Relaxed surfaces of BaNi3As2 (C2/m)

Miller indices refer to the conventional cell with roughly a = 15.3 Å, b = 3.9 Å, c = 7.9 Å, beta = 112.9°. A slab's termination, or an adsorbate's site, needn't be the most stable one. Unless it was free, the lattice is the bulk crystal's, which may come from another functional.

A (001) slab (8 As, 4 Ba and 12 Ni atoms), relaxed in r2SCAN:
24
Lattice="3.9038 0 0 -1.9519 7.6004 0 0 0 29.4999" pbc="T T F"
Ba 0 5.1 8.223
As 1.952 2.658 9.061
As 1.952 6.77 10.107
Ni 1.952 0.662 10.24
Ni 0 2.568 10.337
Ni 1.952 4.445 10.712
Ni 0 6.091 11.454
Ni 0 0.659 11.869
Ni 1.952 2.449 12.093
As 0 3.89 12.244
As 1.952 0.297 12.995
Ba 1.952 5.592 14.315
Ba 0 2.008 15.185
As 0 7.304 16.505
As 1.952 3.71 17.256
Ni 0 5.151 17.407
Ni 1.952 6.941 17.631
Ni 1.952 1.509 18.045
Ni 0 3.155 18.787
Ni 1.952 5.032 19.163
Ni 0 6.939 19.26
As 0 0.83 19.393
As 0 4.942 20.439
Ba 1.952 2.501 21.277

A (001) slab with H added as an adsorbate (16 As, 8 Ba, 1 H and 24 Ni atoms), relaxed in r2SCAN with the first 36 atoms held:
49
Lattice="7.8077 0 0 -1.9519 7.6004 0 0 0 29.4999" pbc="T T F"
Ba 0 5.1 6.973
Ba 3.904 5.1 6.973
As 1.952 2.658 7.811
As 5.856 2.658 7.811
As 1.952 6.77 8.857
As 5.856 6.77 8.857
Ni 1.952 0.662 8.99
Ni 5.856 0.662 8.99
Ni 0 2.568 9.087
Ni 3.904 2.568 9.087
Ni 1.952 4.445 9.462
Ni 5.856 4.445 9.462
Ni 0 6.091 10.204
Ni 3.904 6.091 10.204
Ni 0 0.659 10.619
Ni 3.904 0.659 10.619
Ni 1.952 2.449 10.843
Ni 5.856 2.449 10.843
As 0 3.89 10.994
As 3.904 3.89 10.994
As 1.952 0.297 11.745
As 5.856 0.297 11.745
Ba 1.952 5.592 13.065
Ba 5.856 5.592 13.065
Ba 0 2.008 13.935
Ba 3.904 2.008 13.935
As 0 7.304 15.255
As 3.904 7.304 15.255
As 1.952 3.71 16.006
As 5.856 3.71 16.006
Ni 0 5.151 16.157
Ni 3.904 5.151 16.157
Ni 1.952 6.941 16.381
Ni 5.856 6.941 16.381
Ni 1.952 1.509 16.795
Ni 5.856 1.509 16.795
Ni 0.001 3.123 17.498
Ni 3.906 3.122 17.487
Ni 1.965 5.031 17.897
Ni 5.846 5.03 17.899
Ni -0.001 6.941 17.989
Ni 3.903 6.928 18.002
As -0.002 0.832 18.132
As 3.906 0.832 18.15
As 0.003 4.917 19.098
As 3.906 4.902 19.139
Ba 1.918 2.459 20.218
Ba 5.893 2.464 20.222
H 0.003 2.158 21.76

A (001) slab with H added as an adsorbate (16 As, 8 Ba, 1 H and 24 Ni atoms), relaxed in r2SCAN with the first 36 atoms held:
49
Lattice="7.8077 0 0 -1.9519 7.6004 0 0 0 29.4999" pbc="T T F"
Ba 0 5.1 6.973
Ba 3.904 5.1 6.973
As 1.952 2.658 7.811
As 5.856 2.658 7.811
As 1.952 6.77 8.857
As 5.856 6.77 8.857
Ni 1.952 0.662 8.99
Ni 5.856 0.662 8.99
Ni 0 2.568 9.087
Ni 3.904 2.568 9.087
Ni 1.952 4.445 9.462
Ni 5.856 4.445 9.462
Ni 0 6.091 10.204
Ni 3.904 6.091 10.204
Ni 0 0.659 10.619
Ni 3.904 0.659 10.619
Ni 1.952 2.449 10.843
Ni 5.856 2.449 10.843
As 0 3.89 10.994
As 3.904 3.89 10.994
As 1.952 0.297 11.745
As 5.856 0.297 11.745
Ba 1.952 5.592 13.065
Ba 5.856 5.592 13.065
Ba 0 2.008 13.935
Ba 3.904 2.008 13.935
As 0 7.304 15.255
As 3.904 7.304 15.255
As 1.952 3.71 16.006
As 5.856 3.71 16.006
Ni 0 5.151 16.157
Ni 3.904 5.151 16.157
Ni 1.952 6.941 16.381
Ni 5.856 6.941 16.381
Ni 1.952 1.509 16.795
Ni 5.856 1.509 16.795
Ni 0.003 3.127 17.476
Ni 3.901 3.166 17.532
Ni 1.967 5.023 17.915
Ni 5.839 5.026 17.916
Ni 3.9 6.932 18.02
As -0.038 0.851 18.11
As 3.939 0.868 18.091
Ni 0.002 6.995 18.208
As 0.002 4.857 19.125
As 3.901 4.93 19.204
H 0.013 7.352 19.66
Ba 1.954 2.451 20.035
Ba 5.85 2.501 20.04

A (001) slab with S added as an adsorbate (16 As, 8 Ba, 24 Ni and 1 S atoms), relaxed in r2SCAN with the first 36 atoms held:
49
Lattice="7.8077 0 0 -1.9519 7.6004 0 0 0 29.4999" pbc="T T F"
Ba 0 5.1 6.973
Ba 3.904 5.1 6.973
As 1.952 2.658 7.811
As 5.856 2.658 7.811
As 1.952 6.77 8.857
As 5.856 6.77 8.857
Ni 1.952 0.662 8.99
Ni 5.856 0.662 8.99
Ni 0 2.568 9.087
Ni 3.904 2.568 9.087
Ni 1.952 4.445 9.462
Ni 5.856 4.445 9.462
Ni 0 6.091 10.204
Ni 3.904 6.091 10.204
Ni 0 0.659 10.619
Ni 3.904 0.659 10.619
Ni 1.952 2.449 10.843
Ni 5.856 2.449 10.843
As 0 3.89 10.994
As 3.904 3.89 10.994
As 1.952 0.297 11.745
As 5.856 0.297 11.745
Ba 1.952 5.592 13.065
Ba 5.856 5.592 13.065
Ba 0 2.008 13.935
Ba 3.904 2.008 13.935
As 0 7.304 15.255
As 3.904 7.304 15.255
As 1.952 3.71 16.006
As 5.856 3.71 16.006
Ni 0 5.151 16.157
Ni 3.904 5.151 16.157
Ni 1.952 6.941 16.381
Ni 5.856 6.941 16.381
Ni 1.952 1.509 16.795
Ni 5.856 1.509 16.795
Ni 0.001 3.13 17.498
Ni 3.906 3.146 17.574
Ni 1.954 5.017 17.911
Ni 5.855 5.018 17.912
Ni 0.003 6.933 18.008
Ni 3.899 6.969 18
As 0.006 0.834 18.126
As 3.897 0.838 18.162
As -0.001 4.91 19.147
As 3.905 4.967 19.133
Ba 1.933 2.495 20.182
Ba 5.875 2.479 20.182
S 3.911 4.379 21.418

A (001) slab (16 As, 8 Ba and 24 Ni atoms), relaxed in HSE06+D4 with the first 36 atoms held:
48
Lattice="7.8077 0 0 -1.9519 7.6004 0 0 0 29.4999" pbc="T T F"
Ba 0 5.1 6.973
Ba 3.904 5.1 6.973
As 1.952 2.658 7.811
As 5.856 2.658 7.811
As 1.952 6.77 8.857
As 5.856 6.77 8.857
Ni 1.952 0.662 8.99
Ni 5.856 0.662 8.99
Ni 0 2.568 9.087
Ni 3.904 2.568 9.087
Ni 1.952 4.445 9.462
Ni 5.856 4.445 9.462
Ni 0 6.091 10.204
Ni 3.904 6.091 10.204
Ni 0 0.659 10.619
Ni 3.904 0.659 10.619
Ni 1.952 2.449 10.843
Ni 5.856 2.449 10.843
As 0 3.89 10.994
As 3.904 3.89 10.994
As 1.952 0.297 11.745
As 5.856 0.297 11.745
Ba 1.952 5.592 13.065
Ba 5.856 5.592 13.065
Ba 0 2.008 13.935
Ba 3.904 2.008 13.935
As 0 7.304 15.255
As 3.904 7.304 15.255
As 1.952 3.71 16.006
As 5.856 3.71 16.006
Ni 0 5.151 16.157
Ni 3.904 5.151 16.157
Ni 1.952 6.941 16.381
Ni 5.856 6.941 16.381
Ni 1.952 1.509 16.795
Ni 5.856 1.509 16.795
Ni -0.008 3.107 17.441
Ni 3.896 3.107 17.441
Ni 1.952 5.063 17.853
Ni 5.856 5.063 17.853
Ni 0.003 7 18.029
Ni 3.907 7 18.029
As 0.004 0.833 18.064
As 3.907 0.833 18.064
As 0.001 4.919 19.01
As 3.905 4.919 19.01
Ba 1.957 2.514 19.905
Ba 5.861 2.514 19.905

A (001) slab with H added as an adsorbate (16 As, 8 Ba, 1 H and 24 Ni atoms), relaxed in HSE06+D4 with the first 36 atoms held:
49
Lattice="7.8077 0 0 -1.9519 7.6004 0 0 0 29.4999" pbc="T T F"
Ba 0 5.1 6.973
Ba 3.904 5.1 6.973
As 1.952 2.658 7.811
As 5.856 2.658 7.811
As 1.952 6.77 8.857
As 5.856 6.77 8.857
Ni 1.952 0.662 8.99
Ni 5.856 0.662 8.99
Ni 0 2.568 9.087
Ni 3.904 2.568 9.087
Ni 1.952 4.445 9.462
Ni 5.856 4.445 9.462
Ni 0 6.091 10.204
Ni 3.904 6.091 10.204
Ni 0 0.659 10.619
Ni 3.904 0.659 10.619
Ni 1.952 2.449 10.843
Ni 5.856 2.449 10.843
As 0 3.89 10.994
As 3.904 3.89 10.994
As 1.952 0.297 11.745
As 5.856 0.297 11.745
Ba 1.952 5.592 13.065
Ba 5.856 5.592 13.065
Ba 0 2.008 13.935
Ba 3.904 2.008 13.935
As 0 7.304 15.255
As 3.904 7.304 15.255
As 1.952 3.71 16.006
As 5.856 3.71 16.006
Ni 0 5.151 16.157
Ni 3.904 5.151 16.157
Ni 1.952 6.941 16.381
Ni 5.856 6.941 16.381
Ni 1.952 1.509 16.795
Ni 5.856 1.509 16.795
Ni -0.002 3.089 17.435
Ni 3.904 3.088 17.417
Ni 1.961 5.053 17.844
Ni 5.842 5.051 17.847
Ni -0.002 6.997 18.004
Ni 3.904 6.982 18.017
As -0.002 0.831 18.056
As 3.907 0.83 18.07
As -0.001 4.911 18.945
As 3.901 4.895 18.988
Ba 1.921 2.462 20.105
Ba 5.891 2.47 20.109
H 0.003 2.235 21.628

A (001) slab with S added as an adsorbate (16 As, 8 Ba, 24 Ni and 1 S atoms), relaxed in HSE06+D4 with the first 36 atoms held:
49
Lattice="7.8077 0 0 -1.9519 7.6004 0 0 0 29.4999" pbc="T T F"
Ba 0 5.1 6.973
Ba 3.904 5.1 6.973
As 1.952 2.658 7.811
As 5.856 2.658 7.811
As 1.952 6.77 8.857
As 5.856 6.77 8.857
Ni 1.952 0.662 8.99
Ni 5.856 0.662 8.99
Ni 0 2.568 9.087
Ni 3.904 2.568 9.087
Ni 1.952 4.445 9.462
Ni 5.856 4.445 9.462
Ni 0 6.091 10.204
Ni 3.904 6.091 10.204
Ni 0 0.659 10.619
Ni 3.904 0.659 10.619
Ni 1.952 2.449 10.843
Ni 5.856 2.449 10.843
As 0 3.89 10.994
As 3.904 3.89 10.994
As 1.952 0.297 11.745
As 5.856 0.297 11.745
Ba 1.952 5.592 13.065
Ba 5.856 5.592 13.065
Ba 0 2.008 13.935
Ba 3.904 2.008 13.935
As 0 7.304 15.255
As 3.904 7.304 15.255
As 1.952 3.71 16.006
As 5.856 3.71 16.006
Ni 0 5.151 16.157
Ni 3.904 5.151 16.157
Ni 1.952 6.941 16.381
Ni 5.856 6.941 16.381
Ni 1.952 1.509 16.795
Ni 5.856 1.509 16.795
Ni 0.001 3.088 17.419
Ni 3.896 3.143 17.567
Ni 1.978 5.025 17.876
Ni 5.828 5.033 17.876
Ni 0.007 6.993 18.013
Ni 3.893 7.023 18.024
As 0.01 0.822 18.06
As 3.895 0.846 18.074
As -0.002 4.91 18.977
As 3.905 4.999 19.078
Ba 1.933 2.52 20.067
Ba 5.88 2.496 20.065
S 3.92 4.381 21.295
